Relaxed surfaces of Fe5Ni3 (P4/mmm)

Miller indices refer to the conventional cell with roughly a = 2.5 Å, c = 14.3 Å. A slab's termination, or an adsorbate's site, needn't be the most stable one. Unless it was free, the lattice is the bulk crystal's, which may come from another functional.

A (104) slab (30 Fe and 18 Ni atoms, net moment 99 μB), relaxed in r2SCAN:
48
Lattice="2.5062 0 0 0 17.616 0 0 0 24.5371" pbc="T T F"
Fe 0 3.134 7.085
Fe 1.253 5.449 7.056
Fe 1.253 9.766 7.107
Fe 0 12.052 7.122
Fe 0 16.418 7.078
Ni 1.253 0.955 7.191
Ni 0 7.598 7.191
Ni 1.253 14.217 7.184
Ni 0 5.897 9.105
Ni 1.253 16.908 9.127
Fe 0 1.468 9.194
Fe 1.253 3.764 9.19
Fe 1.253 8.102 9.194
Fe 0 10.409 9.222
Ni 1.253 12.571 9.161
Fe 0 14.751 9.194
Fe 0 0.038 11.215
Ni 0 4.488 11.198
Fe 1.253 6.667 11.186
Ni 1.253 11.145 11.241
Ni 1.253 15.485 11.207
Fe 1.253 2.338 11.33
Fe 0 8.974 11.316
Fe 0 13.311 11.253
Fe 1.253 5.294 13.207
Fe 0 16.274 13.221
Ni 0 3.145 13.339
Fe 0 7.595 13.323
Ni 1.253 9.764 13.33
Fe 0 11.937 13.284
Ni 1.253 14.103 13.296
Fe 1.253 0.966 13.351
Fe 1.253 3.869 15.347
Fe 0 6.164 15.343
Fe 0 10.497 15.343
Fe 0 14.839 15.315
Fe 1.253 17.147 15.343
Ni 0 1.735 15.432
Ni 1.253 8.341 15.41
Ni 1.253 12.678 15.376
Ni 0 0.035 17.347
Ni 1.253 6.677 17.346
Ni 1.253 11.031 17.353
Fe 0 13.197 17.415
Fe 1.253 15.483 17.43
Fe 1.253 2.184 17.481
Fe 0 4.499 17.452
Fe 0 8.831 17.459

A (103) slab (25 Fe and 15 Ni atoms, net moment 82.6 μB), relaxed in r2SCAN with the first 16 atoms held:
40
Lattice="2.5062 0 0 0 16.3205 0 0 0 24.9624" pbc="T T F"
Fe 0 12.857 10.407
Ni 1.253 10.705 10.702
Fe 0 8.561 11
Fe 1.253 6.262 11.219
Ni 0 4.119 11.519
Fe 1.253 1.976 11.818
Fe 0 15.998 12.037
Ni 1.253 13.854 12.336
Fe 0 11.702 12.631
Ni 1.253 9.551 12.926
Fe 0 7.406 13.225
Fe 1.253 5.108 13.444
Ni 0 2.965 13.743
Fe 1.253 0.822 14.043
Fe 0 14.844 14.262
Ni 1.253 12.699 14.56
Ni 0 6.398 7.155
Fe 1.253 4.28 7.426
Fe 0 2.08 7.565
Ni 1.253 16.275 7.936
Fe 0 14.144 8.133
Ni 1.253 11.975 8.505
Fe 0 9.809 8.75
Fe 1.253 7.517 8.937
Ni 0 5.325 9.31
Fe 1.253 3.129 9.612
Fe 0 0.822 9.839
Ni 1.253 14.976 10.087
Fe 0 10.565 14.825
Ni 1.253 8.444 15.166
Fe 0 6.269 15.423
Fe 1.253 3.947 15.638
Ni 0 1.723 16.006
Fe 1.253 15.923 16.294
Fe 0 13.606 16.494
Ni 1.253 11.455 16.742
Fe 0 9.314 17.11
Ni 1.253 7.206 17.317
Fe 0 5.09 17.655
Fe 1.253 2.904 17.756

A (102) slab (25 Fe and 15 Ni atoms, net moment 82.6 μB), relaxed in r2SCAN:
40
Lattice="2.5062 0 0 0 15.3282 0 0 0 25.9285" pbc="T T F"
Fe 0 10.26 7.224
Fe 1.253 8.104 7.627
Ni 1.253 0.469 7.724
Ni 0 6.041 8.252
Fe 0 13.742 8.278
Fe 1.253 3.958 8.736
Ni 1.253 11.666 8.797
Fe 0 1.784 9.338
Fe 0 9.523 9.465
Fe 1.253 7.261 9.978
Ni 1.253 15.034 10.021
Ni 0 5.119 10.546
Fe 0 12.904 10.611
Fe 1.253 3.104 11.218
Ni 1.253 10.809 11.191
Fe 0 0.9 11.812
Fe 0 8.706 11.768
Fe 1.253 6.445 12.288
Ni 1.253 14.15 12.378
Ni 0 4.386 12.964
Fe 0 12.05 12.964
Fe 1.253 2.327 13.64
Ni 1.253 9.95 13.55
Fe 0 7.872 14.117
Fe 0 0.066 14.161
Fe 1.253 5.668 14.71
Ni 1.253 13.291 14.737
Fe 0 11.196 15.318
Ni 0 3.653 15.383
Ni 1.253 9.066 15.907
Fe 1.253 1.511 15.951
Fe 0 14.577 16.463
Fe 0 6.988 16.59
Ni 1.253 12.434 17.131
Fe 1.253 4.814 17.192
Ni 0 2.731 17.677
Fe 0 10.358 17.651
Ni 1.253 8.303 18.205
Fe 1.253 0.668 18.301
Fe 0 13.84 18.704

A (100) slab (25 Fe and 15 Ni atoms, net moment 82.7 μB), relaxed in r2SCAN with the first 16 atoms held:
40
Lattice="2.5062 0 0 0 14.4855 0 0 0 25.4178" pbc="T T F"
Ni 1.253 1.774 10.829
Fe 1.253 5.479 10.829
Fe 1.253 9.007 10.829
Ni 1.253 12.712 10.829
Fe 0 0 12.082
Fe 0 3.54 12.082
Ni 0 7.243 12.082
Fe 0 10.946 12.082
Ni 1.253 1.774 13.335
Fe 1.253 5.479 13.335
Fe 1.253 9.007 13.335
Ni 1.253 12.712 13.335
Fe 0 0 14.589
Fe 0 3.54 14.589
Ni 0 7.243 14.589
Fe 0 10.946 14.589
Ni 0 7.243 7.134
Fe 0 0 7.197
Fe 0 3.6 7.218
Fe 0 10.885 7.218
Ni 1.253 1.788 8.281
Fe 1.253 5.514 8.281
Fe 1.253 8.971 8.281
Ni 1.253 12.697 8.281
Fe 0 0 9.575
Fe 0 3.555 9.593
Ni 0 7.243 9.577
Fe 0 10.931 9.593
Ni 1.253 1.758 15.847
Fe 1.253 5.468 15.828
Fe 1.253 9.017 15.828
Ni 1.253 12.727 15.847
Fe 0 3.493 17.132
Ni 0 7.243 17.144
Fe 0 10.993 17.132
Fe 0 0 17.173
Fe 1.253 5.413 18.198
Fe 1.253 9.073 18.198
Ni 1.253 1.762 18.291
Ni 1.253 12.723 18.291
